Relaxed structures: amorphous Mg0.8Zr0.2O1.2 on GaN

The learned potential PET-MAD made the insulator by melting and quenching. DFT then relaxed each cell, the stacks only partly.

A periodic stack with two interfaces, and hydrogen caps where the channel is cut (Ga120H18Mg48N120O81Zr12), relaxed in r2SCAN:
399
Lattice="9.5674 5.5237 0 -9.5674 5.5237 0 0 0 46.0265" pbc="T T T"
Ga -4.798 2.77 0.026
Ga -1.594 2.762 0.002
Ga 1.61 2.765 0.006
Ga -6.378 5.526 0.031
Ga -0.009 5.506 0.012
Ga 3.176 5.516 0.034
Ga 6.378 5.497 0.023
Ga 1.588 8.293 0.017
Ga -0.001 11.038 0.003
N -0.002 1.83 0.628
N -7.977 4.612 0.648
N -4.781 4.605 0.638
N 4.788 4.596 0.647
N -3.176 7.349 0.628
N -6.363 7.362 0.645
N -0.001 7.362 0.639
N 3.185 7.372 0.647
N 6.37 7.35 0.62
N -1.591 10.113 0.627
N -1.599 4.587 0.657
N 1.587 4.599 0.669
Ga -3.189 1.84 2.586
Ga 0 1.842 2.583
Ga 3.192 1.844 2.59
Ga -7.974 4.605 2.596
Ga -4.781 4.607 2.59
Ga -1.596 4.603 2.592
Ga 1.591 4.603 2.599
Ga 4.783 4.6 2.593
Ga -3.188 7.362 2.578
Ga -0.001 7.364 2.587
Ga 3.187 7.366 2.595
Ga -1.593 10.123 2.589
N 0 0 3.237
N -4.784 2.762 3.237
N -1.595 2.762 3.237
N 1.595 2.762 3.237
N 4.784 2.762 3.237
N -6.378 5.524 3.237
N -3.189 5.524 3.237
N 0 5.524 3.237
N 3.189 5.524 3.237
N 6.378 5.524 3.237
N -1.595 8.286 3.237
N 1.595 8.286 3.237
Ga 0 0 5.194
Ga -4.784 2.762 5.194
Ga -1.595 2.762 5.194
Ga 1.595 2.762 5.194
Ga 4.784 2.762 5.194
Ga -6.378 5.524 5.194
Ga -3.189 5.524 5.194
Ga 0 5.524 5.194
Ga 3.189 5.524 5.194
Ga 6.378 5.524 5.194
Ga -1.595 8.286 5.194
Ga 1.595 8.286 5.194
N -3.189 1.841 5.835
N 0 1.841 5.835
N 3.189 1.841 5.835
N -7.973 4.603 5.835
N -4.784 4.603 5.835
N -1.595 4.603 5.835
N 1.595 4.603 5.835
N 4.784 4.603 5.835
N 7.973 4.603 5.835
N -3.189 7.365 5.835
N 0 7.365 5.835
N 3.189 7.365 5.835
Ga -3.189 1.841 7.792
Ga 0 1.841 7.792
Ga 3.189 1.841 7.792
Ga -7.973 4.603 7.792
Ga -4.784 4.603 7.792
Ga -1.595 4.603 7.792
Ga 1.595 4.603 7.792
Ga 4.784 4.603 7.792
Ga 7.973 4.603 7.792
Ga -3.189 7.365 7.792
Ga 0 7.365 7.792
Ga 3.189 7.365 7.792
N 0 0 8.432
N -4.784 2.762 8.432
N -1.595 2.762 8.432
N 1.595 2.762 8.432
N 4.784 2.762 8.432
N -6.378 5.524 8.432
N -3.189 5.524 8.432
N 0 5.524 8.432
N 3.189 5.524 8.432
N 6.378 5.524 8.432
N -1.595 8.286 8.432
N 1.595 8.286 8.432
Ga 0 0 10.389
Ga -4.784 2.762 10.389
Ga -1.595 2.762 10.389
Ga 1.595 2.762 10.389
Ga 4.784 2.762 10.389
Ga -6.378 5.524 10.389
Ga -3.189 5.524 10.389
Ga 0 5.524 10.389
Ga 3.189 5.524 10.389
Ga 6.378 5.524 10.389
Ga -1.595 8.286 10.389
Ga 1.595 8.286 10.389
N -3.189 1.841 11.029
N 0 1.841 11.029
N 3.189 1.841 11.029
N -7.973 4.603 11.029
N -4.784 4.603 11.029
N -1.595 4.603 11.029
N 1.595 4.603 11.029
N 4.784 4.603 11.029
N 7.973 4.603 11.029
N -3.189 7.365 11.029
N 0 7.365 11.029
N 3.189 7.365 11.029
H -3.189 1.841 12.049
H 0 1.841 12.049
H 3.189 1.841 12.049
H -7.973 4.603 12.049
H -1.595 4.603 12.049
H 4.784 4.603 12.049
H -3.189 7.365 12.049
H 0 7.365 12.049
H 3.189 7.365 12.049
H -3.189 1.841 16.009
H 0 1.841 16.009
H 3.189 1.841 16.009
H -7.973 4.603 16.009
H -1.595 4.603 16.009
H 4.784 4.603 16.009
H -3.189 7.365 16.009
H 0 7.365 16.009
H 3.189 7.365 16.009
N -3.189 1.841 17.029
N 0 1.841 17.029
N 3.189 1.841 17.029
N -7.973 4.603 17.029
N -4.784 4.603 17.029
N -1.595 4.603 17.029
N 1.595 4.603 17.029
N 4.784 4.603 17.029
N 7.973 4.603 17.029
N -3.189 7.365 17.029
N 0 7.365 17.029
N 3.189 7.365 17.029
Ga 0 0 17.669
Ga -4.784 2.762 17.669
Ga -1.595 2.762 17.669
Ga 1.595 2.762 17.669
Ga 4.784 2.762 17.669
Ga -6.378 5.524 17.669
Ga -3.189 5.524 17.669
Ga 0 5.524 17.669
Ga 3.189 5.524 17.669
Ga 6.378 5.524 17.669
Ga -1.595 8.286 17.669
Ga 1.595 8.286 17.669
N 0 0 19.626
N -4.784 2.762 19.626
N -1.595 2.762 19.626
N 1.595 2.762 19.626
N 4.784 2.762 19.626
N -6.378 5.524 19.626
N -3.189 5.524 19.626
N 0 5.524 19.626
N 3.189 5.524 19.626
N 6.378 5.524 19.626
N -1.595 8.286 19.626
N 1.595 8.286 19.626
Ga -3.189 1.841 20.266
Ga 0 1.841 20.266
Ga 3.189 1.841 20.266
Ga -7.973 4.603 20.266
Ga -4.784 4.603 20.266
Ga -1.595 4.603 20.266
Ga 1.595 4.603 20.266
Ga 4.784 4.603 20.266
Ga 7.973 4.603 20.266
Ga -3.189 7.365 20.266
Ga 0 7.365 20.266
Ga 3.189 7.365 20.266
N -3.189 1.841 22.223
N 0 1.841 22.223
N 3.189 1.841 22.223
N -7.973 4.603 22.223
N -4.784 4.603 22.223
N -1.595 4.603 22.223
N 1.595 4.603 22.223
N 4.784 4.603 22.223
N 7.973 4.603 22.223
N -3.189 7.365 22.223
N 0 7.365 22.223
N 3.189 7.365 22.223
Ga 0 0 22.863
Ga -4.784 2.762 22.863
Ga -1.595 2.762 22.863
Ga 1.595 2.762 22.863
Ga 4.784 2.762 22.863
Ga -6.378 5.524 22.863
Ga -3.189 5.524 22.863
Ga 0 5.524 22.863
Ga 3.189 5.524 22.863
Ga 6.378 5.524 22.863
Ga -1.595 8.286 22.863
Ga 1.595 8.286 22.863
N 0 0 24.82
N -4.784 2.762 24.82
N -1.595 2.762 24.82
N 1.595 2.762 24.82
N 4.784 2.762 24.82
N -6.378 5.524 24.82
N -3.189 5.524 24.82
N 0 5.524 24.82
N 3.189 5.524 24.82
N 6.378 5.524 24.82
N -1.595 8.286 24.82
N 1.595 8.286 24.82
Ga -3.181 1.84 25.465
Ga 0 1.843 25.479
Ga 3.189 1.849 25.468
Ga -7.978 4.605 25.454
Ga -4.782 4.606 25.459
Ga -1.593 4.598 25.473
Ga 1.595 4.601 25.474
Ga 4.782 4.601 25.472
Ga 7.973 4.604 25.469
Ga -3.192 7.369 25.471
Ga -0.003 7.364 25.465
Ga 3.188 7.36 25.459
N -3.176 1.839 27.411
N -0.003 1.841 27.425
N 3.187 1.848 27.412
N -4.776 4.61 27.416
N -1.589 4.594 27.431
N 1.591 4.599 27.423
N 4.778 4.593 27.413
N -3.189 7.368 27.428
N -0.008 7.363 27.422
N 3.185 7.358 27.411
N -1.597 10.121 27.417
N 1.584 10.127 27.397
Ga -6.396 5.53 27.994
Ga -3.17 5.531 28.043
Ga 0.005 5.515 28.049
Ga -1.602 8.291 28.048
Ga 1.594 8.292 28.012
Ga 4.791 8.272 27.989
Ga -0.007 0.003 28.069
Ga -1.588 2.751 28.1
Ga 1.589 2.756 28.087
Ga 4.777 2.758 28.086
Ga 3.188 5.508 28.071
Ga 6.369 5.516 28.051
O 1.59 2.742 29.924
O -4.77 2.763 29.854
O -6.412 5.506 29.855
O -3.157 5.526 29.919
O 3.194 5.509 29.913
O 6.358 5.502 29.885
O -0.005 5.562 29.923
O -4.797 8.261 29.935
O -1.577 8.282 29.942
O 1.572 8.294 29.881
O -0.019 11.024 29.906
O -1.596 2.746 29.957
Mg 4.776 4.571 30.805
Mg 7.951 4.649 30.811
Mg 3.23 7.343 30.804
Mg 6.406 7.319 30.847
Mg -0.007 1.814 30.923
Mg 3.15 1.851 30.862
Mg 1.643 4.533 30.92
Zr -4.788 4.62 30.903
Mg -8.022 4.678 30.884
Mg -1.539 4.49 30.955
Mg -3.25 7.431 31.016
Zr 0.02 7.384 31.011
O -4.886 6.35 32.041
O -6.332 3.672 32.084
O -3.366 3.789 32.145
O 7.921 6.266 32.113
O -8 6.382 32.133
O 1.699 6.525 32.076
O 4.861 6.509 32.117
O 6.271 3.744 32.208
O 0.179 3.806 32.181
O -1.529 6.493 32.178
O 0.118 9.112 32.192
O 3.13 3.766 32.292
Mg 3.324 5.675 33.176
Mg 1.554 2.568 33.303
Mg -0.25 5.355 33.344
Mg -6.416 5.549 33.373
Zr 6.471 5.529 33.37
Mg 1.679 8.304 33.397
Mg -4.749 2.818 33.473
Mg -9.463 5.535 33.548
Mg 4.566 2.905 33.584
Mg -3.293 5.329 33.594
O 0.23 7.066 34.317
O -3.44 7.241 34.317
Zr -1.597 8.04 34.254
O 4.736 4.874 34.405
O -1.568 10.111 34.444
O -7.828 4.557 34.517
O -4.983 4.592 34.499
O -1.638 4.72 34.512
O 6.228 7.229 34.528
O -6.413 7.257 34.456
O 0.181 1.799 34.554
O 3.138 7.314 34.551
Mg -1.576 2.753 34.828
Mg -4.806 6.443 35.732
Mg 1.731 1.075 35.807
Mg 1.465 6.623 35.848
Zr -6.516 3.778 36.058
Zr 4.77 6.307 36.053
O -1.566 8.11 36.233
Mg -1.478 5.272 36.416
Mg 7.997 4.622 36.633
O 4.651 8.205 36.792
O -1.678 3.259 36.868
O -6.319 5.544 36.898
O -0.104 0.36 36.973
O 6.228 5.427 36.951
O 3.074 5.468 36.951
O -3.333 5.716 37.02
O 1.645 8.24 37.004
O 1.632 2.688 37.114
O -4.884 7.999 37.091
O 0.175 5.973 37.162
Zr -0.191 2.152 37.651
Mg -3.492 3.763 37.663
Mg -3.021 7.697 37.691
Mg -0.196 7.933 37.797
Zr 3.348 3.578 37.974
Mg -5.085 6.076 38.516
Mg 1.757 6.268 38.474
O -1.801 9.162 38.598
Mg 6.359 5.207 38.934
O -4.38 4.371 39.344
O 4.641 4.342 39.444
O 6.445 7.137 39.396
O 3.182 2.007 39.492
O -0.072 2.192 39.643
O 1.786 4.535 39.639
O -3.437 7.069 39.555
O 3.095 7.117 39.699
O 0.192 7.228 39.655
Mg 4.766 8.068 39.927
Mg -1.699 7.894 40.304
Mg -1.773 2.227 40.595
Zr 1.658 2.698 40.679
Mg 3.44 5.429 40.692
Mg -3.417 5.456 40.739
Mg -4.692 8.165 40.676
Mg 1.689 7.971 40.766
Mg 0.193 5.548 40.85
O -1.586 6.189 41.728
O -3.06 3.487 41.848
O -2.962 8.97 41.802
O 3.262 3.604 41.922
O 0.176 3.7 41.952
O -4.678 6.425 42.039
O 2.994 9.087 41.97
O 0.061 9.165 41.988
O 1.605 1.071 42.064
O 1.557 6.404 42.082
O 4.709 6.365 42.108
O 7.917 6.438 42.091
Zr -7.896 4.678 42.938
Zr -1.623 10.014 42.865
Zr 6.232 7.354 43.041
Mg -1.549 4.595 43.131
Mg -4.785 4.704 43.176
Mg -3.186 7.245 43.169
Mg 3.096 7.296 43.206
Mg -6.261 7.386 43.212
Mg 0.037 1.918 43.26
Mg 1.574 4.621 43.307
Mg 4.637 4.562 43.267
Mg 0.049 7.272 43.255
O 6.4 5.437 44.145
O -1.575 8.274 44.134
O -0.016 10.996 44.144
O -1.64 2.721 44.17
O -4.8 2.796 44.17
O 1.638 2.765 44.209
O -3.151 5.445 44.155
O -6.4 5.498 44.182
O -0.044 5.499 44.208
O 3.161 5.515 44.234
O -4.714 8.294 44.174
O 1.577 8.364 44.197
Ga -3.172 5.504 45.992
Ga -4.767 8.277 46.011
Ga -1.591 8.267 46.013

A periodic stack with two interfaces, and hydrogen caps where the channel is cut (Ga120H18Mg48N120O81Zr12), relaxed in r2SCAN:
399
Lattice="9.5674 5.5237 0 -9.5674 5.5237 0 0 0 46.2236" pbc="T T T"
Ga 1.595 2.753 0.015
Ga -3.193 5.486 0.048
Ga -0.015 5.53 0.004
Ga 1.573 8.297 0.039
Ga 4.766 8.268 0.023
Ga 3.157 5.533 0.067
Ga -4.807 8.259 0.079
N -0.01 1.826 0.631
N -1.59 4.563 0.632
N 7.96 4.598 0.591
N -3.179 7.346 0.637
N 6.371 7.348 0.623
N -0.036 7.375 0.619
N 1.575 10.135 0.632
N -4.792 4.58 0.65
N 1.568 4.607 0.656
N 4.762 4.6 0.658
N -6.395 7.343 0.676
N 3.17 7.375 0.668
Ga -3.188 1.84 2.587
Ga 0 1.836 2.58
Ga -7.976 4.61 2.578
Ga -4.788 4.603 2.595
Ga -1.591 4.595 2.59
Ga 1.59 4.602 2.598
Ga 4.784 4.605 2.603
Ga -6.382 7.36 2.603
Ga -3.181 7.366 2.59
Ga -0.008 7.369 2.579
Ga 3.186 7.369 2.608
Ga -1.591 10.125 2.56
N 0 0 3.237
N -4.784 2.762 3.237
N -1.595 2.762 3.237
N 1.595 2.762 3.237
N 4.784 2.762 3.237
N -6.378 5.524 3.237
N -3.189 5.524 3.237
N 0 5.524 3.237
N 3.189 5.524 3.237
N 6.378 5.524 3.237
N -1.595 8.286 3.237
N 1.595 8.286 3.237
Ga 0 0 5.194
Ga -4.784 2.762 5.194
Ga -1.595 2.762 5.194
Ga 1.595 2.762 5.194
Ga 4.784 2.762 5.194
Ga -6.378 5.524 5.194
Ga -3.189 5.524 5.194
Ga 0 5.524 5.194
Ga 3.189 5.524 5.194
Ga 6.378 5.524 5.194
Ga -1.595 8.286 5.194
Ga 1.595 8.286 5.194
N -3.189 1.841 5.835
N 0 1.841 5.835
N 3.189 1.841 5.835
N -7.973 4.603 5.835
N -4.784 4.603 5.835
N -1.595 4.603 5.835
N 1.595 4.603 5.835
N 4.784 4.603 5.835
N 7.973 4.603 5.835
N -3.189 7.365 5.835
N 0 7.365 5.835
N 3.189 7.365 5.835
Ga -3.189 1.841 7.792
Ga 0 1.841 7.792
Ga 3.189 1.841 7.792
Ga -7.973 4.603 7.792
Ga -4.784 4.603 7.792
Ga -1.595 4.603 7.792
Ga 1.595 4.603 7.792
Ga 4.784 4.603 7.792
Ga 7.973 4.603 7.792
Ga -3.189 7.365 7.792
Ga 0 7.365 7.792
Ga 3.189 7.365 7.792
N 0 0 8.432
N -4.784 2.762 8.432
N -1.595 2.762 8.432
N 1.595 2.762 8.432
N 4.784 2.762 8.432
N -6.378 5.524 8.432
N -3.189 5.524 8.432
N 0 5.524 8.432
N 3.189 5.524 8.432
N 6.378 5.524 8.432
N -1.595 8.286 8.432
N 1.595 8.286 8.432
Ga 0 0 10.389
Ga -4.784 2.762 10.389
Ga -1.595 2.762 10.389
Ga 1.595 2.762 10.389
Ga 4.784 2.762 10.389
Ga -6.378 5.524 10.389
Ga -3.189 5.524 10.389
Ga 0 5.524 10.389
Ga 3.189 5.524 10.389
Ga 6.378 5.524 10.389
Ga -1.595 8.286 10.389
Ga 1.595 8.286 10.389
N -3.189 1.841 11.029
N 0 1.841 11.029
N 3.189 1.841 11.029
N -7.973 4.603 11.029
N -4.784 4.603 11.029
N -1.595 4.603 11.029
N 1.595 4.603 11.029
N 4.784 4.603 11.029
N 7.973 4.603 11.029
N -3.189 7.365 11.029
N 0 7.365 11.029
N 3.189 7.365 11.029
H -3.189 1.841 12.049
H 0 1.841 12.049
H 3.189 1.841 12.049
H -7.973 4.603 12.049
H -1.595 4.603 12.049
H 4.784 4.603 12.049
H -3.189 7.365 12.049
H 0 7.365 12.049
H 3.189 7.365 12.049
H -3.189 1.841 16.009
H 0 1.841 16.009
H 3.189 1.841 16.009
H -7.973 4.603 16.009
H -1.595 4.603 16.009
H 4.784 4.603 16.009
H -3.189 7.365 16.009
H 0 7.365 16.009
H 3.189 7.365 16.009
N -3.189 1.841 17.029
N 0 1.841 17.029
N 3.189 1.841 17.029
N -7.973 4.603 17.029
N -4.784 4.603 17.029
N -1.595 4.603 17.029
N 1.595 4.603 17.029
N 4.784 4.603 17.029
N 7.973 4.603 17.029
N -3.189 7.365 17.029
N 0 7.365 17.029
N 3.189 7.365 17.029
Ga 0 0 17.669
Ga -4.784 2.762 17.669
Ga -1.595 2.762 17.669
Ga 1.595 2.762 17.669
Ga 4.784 2.762 17.669
Ga -6.378 5.524 17.669
Ga -3.189 5.524 17.669
Ga 0 5.524 17.669
Ga 3.189 5.524 17.669
Ga 6.378 5.524 17.669
Ga -1.595 8.286 17.669
Ga 1.595 8.286 17.669
N 0 0 19.626
N -4.784 2.762 19.626
N -1.595 2.762 19.626
N 1.595 2.762 19.626
N 4.784 2.762 19.626
N -6.378 5.524 19.626
N -3.189 5.524 19.626
N 0 5.524 19.626
N 3.189 5.524 19.626
N 6.378 5.524 19.626
N -1.595 8.286 19.626
N 1.595 8.286 19.626
Ga -3.189 1.841 20.266
Ga 0 1.841 20.266
Ga 3.189 1.841 20.266
Ga -7.973 4.603 20.266
Ga -4.784 4.603 20.266
Ga -1.595 4.603 20.266
Ga 1.595 4.603 20.266
Ga 4.784 4.603 20.266
Ga 7.973 4.603 20.266
Ga -3.189 7.365 20.266
Ga 0 7.365 20.266
Ga 3.189 7.365 20.266
N -3.189 1.841 22.223
N 0 1.841 22.223
N 3.189 1.841 22.223
N -7.973 4.603 22.223
N -4.784 4.603 22.223
N -1.595 4.603 22.223
N 1.595 4.603 22.223
N 4.784 4.603 22.223
N 7.973 4.603 22.223
N -3.189 7.365 22.223
N 0 7.365 22.223
N 3.189 7.365 22.223
Ga 0 0 22.863
Ga -4.784 2.762 22.863
Ga -1.595 2.762 22.863
Ga 1.595 2.762 22.863
Ga 4.784 2.762 22.863
Ga -6.378 5.524 22.863
Ga -3.189 5.524 22.863
Ga 0 5.524 22.863
Ga 3.189 5.524 22.863
Ga 6.378 5.524 22.863
Ga -1.595 8.286 22.863
Ga 1.595 8.286 22.863
N 0 0 24.82
N -4.784 2.762 24.82
N -1.595 2.762 24.82
N 1.595 2.762 24.82
N 4.784 2.762 24.82
N -6.378 5.524 24.82
N -3.189 5.524 24.82
N 0 5.524 24.82
N 3.189 5.524 24.82
N 6.378 5.524 24.82
N -1.595 8.286 24.82
N 1.595 8.286 24.82
Ga 0.002 1.84 25.46
Ga 3.193 1.843 25.474
Ga -7.971 4.606 25.468
Ga -4.786 4.609 25.468
Ga -1.595 4.61 25.467
Ga 1.598 4.608 25.473
Ga 4.782 4.602 25.476
Ga -3.192 7.365 25.471
Ga -0.001 7.365 25.468
Ga 3.189 7.362 25.465
Ga 6.378 7.364 25.467
Ga -1.593 10.124 25.468
N -3.187 1.84 27.435
N 0 1.837 27.418
N 3.189 1.851 27.422
N -7.98 4.613 27.415
N -4.801 4.612 27.416
N -1.597 4.613 27.418
N 1.61 4.612 27.424
N 4.791 4.605 27.428
N -3.2 7.359 27.409
N -0.003 7.364 27.407
N 3.197 7.359 27.41
N -1.591 10.121 27.425
Ga -4.798 2.776 28.021
Ga -1.583 2.778 28.01
Ga 1.598 2.772 28.03
Ga 6.384 5.505 28.049
Ga 1.597 8.285 28.031
Ga -0.003 11.04 28.047
Ga -6.394 5.537 28.082
Ga -3.206 5.527 28.066
Ga 0.011 5.528 28.066
Ga 3.207 5.528 28.095
Ga -4.779 8.287 28.085
Ga -1.607 8.265 28.057
O -0.028 0.024 29.944
O -4.771 2.782 29.904
O -1.56 2.782 29.903
O 1.542 2.758 29.898
O -3.246 5.485 29.914
O 0.018 5.505 29.904
O 3.253 5.541 29.946
O 6.434 5.528 29.935
O -6.443 5.555 29.923
O -1.643 8.232 29.894
O -4.77 8.285 29.922
O 1.612 8.279 29.855
Mg -4.913 4.654 30.833
Mg -1.61 4.688 30.761
Mg -3.229 7.349 30.84
Mg 0.019 7.405 30.75
Mg 3.239 1.871 30.892
Mg 1.731 4.612 30.87
Mg 3.097 7.347 30.887
Mg -1.567 9.957 30.945
Mg 1.582 10.022 30.891
Mg 4.716 4.519 31.02
Zr 6.336 7.332 30.951
Zr 0.108 1.766 31.089
O 1.645 1.009 32.115
O -1.604 1.181 32.123
O 3.19 3.527 32.124
O 1.423 6.485 32.075
O -0.04 9.021 32.068
O 3.129 9.179 32.111
O 0.05 3.713 32.159
O -1.656 6.326 32.178
O -4.704 6.408 32.197
O 4.953 6.541 32.15
O -3.177 3.629 32.258
O 6.402 3.728 32.266
Zr 0.084 5.541 33.277
Mg -1.567 8.356 33.302
Mg 1.619 8.375 33.275
Mg -6.558 5.549 33.442
Mg 4.637 8.223 33.362
Mg 1.673 2.824 33.547
Mg 4.553 2.849 33.5
Zr -3.362 5.515 33.544
Mg 6.314 5.303 33.645
Mg -1.692 2.759 33.655
O -4.899 4.543 34.338
O 3.088 1.794 34.508
O 1.398 4.687 34.519
O -1.579 4.765 34.483
O -2.98 7.22 34.545
O 0.13 7.373 34.486
O 3.263 7.516 34.601
O -0.052 2.246 34.746
O 6.483 7.022 34.652
O 1.703 9.939 34.697
O -1.623 9.872 34.81
O 5.012 4.344 34.926
Mg 1.855 6.414 35.501
Mg -1.345 1.027 35.639
Mg -6.133 3.721 35.732
Mg 4.686 6.582 35.762
Mg -3.097 8.728 35.834
Zr 0.08 9.168 35.858
Mg -1.508 6.177 35.998
Mg -7.626 6.556 36.011
Mg 0.421 3.737 36.053
Mg 3.583 3.733 36.267
O -9.429 5.539 36.72
O -4.716 2.771 36.88
O 1.931 2.824 36.948
O 0.289 5.627 36.927
O 3.159 5.68 36.891
O -1.45 8.052 36.911
O 1.61 8.219 36.948
O -6.268 5.339 37.126
O -4.452 8.254 37.285
O -1.65 2.071 37.421
O -2.78 5.4 37.517
Zr -3.257 3.247 38.032
Zr -4.794 6.354 38.191
Zr 1.75 6.401 38.306
Mg 2.434 9.484 38.309
Mg -1.593 6.855 38.547
Zr -0.528 0.582 38.578
Mg 6.114 3.581 38.834
Mg 1.947 3.005 38.87
O 7.465 5.005 39.033
O 1.013 10.291 39.401
O -4.506 4.671 39.47
O -6.184 7.198 39.523
O 2.67 7.898 39.51
O 0.477 1.931 39.573
O -3.637 2.111 39.609
O 1.925 4.839 39.645
O 0.069 6.897 39.554
O -3.294 7.245 39.578
O 5.01 4.359 40.206
Mg 6.283 5.871 40.392
Mg -7.751 6.271 40.45
Mg -5.175 2.994 40.535
Mg 0.828 8.569 40.465
Mg 0.331 5.399 40.925
Mg -3.373 5.712 40.917
Mg 3.389 5.168 40.991
Mg -5.078 8.096 40.955
O -1.54 5.983 41.835
O 7.476 6.07 42.019
O 4.622 6.584 42.031
O 1.683 6.267 42.173
O -4.555 6.606 42.223
O 0.143 9.055 42.212
O 3.285 9.133 42.181
O -3.275 3.688 42.259
O 3.376 3.679 42.311
O 0.081 3.767 42.27
O -7.835 6.435 42.304
Zr 6.35 7.245 43.127
Zr -1.528 4.524 43.193
Mg -7.951 4.688 43.249
Zr 3.025 7.425 43.22
Mg -1.296 10.082 43.18
Mg 0.287 1.844 43.255
Mg -4.844 4.653 43.332
Mg -0.065 7.425 43.335
Mg 1.672 4.486 43.385
Mg -6.38 7.323 43.396
Mg 4.585 4.497 43.681
Mg -3.326 7.233 43.661
O -1.705 8.274 44.24
O -0.01 0.042 44.304
O -1.633 2.614 44.294
O 6.217 5.5 44.342
O 1.634 2.779 44.424
O -3.139 5.418 44.417
O -6.328 5.475 44.384
O -0.086 5.57 44.367
O 3.124 5.59 44.435
O 4.736 8.167 44.374
O 1.569 8.262 44.403
O -4.786 8.247 44.472
Ga -0.004 0.004 46.141
Ga -1.622 8.292 46.138
Ga -1.593 2.719 46.218
Ga -6.383 5.514 46.202
Ga 6.351 5.502 46.212
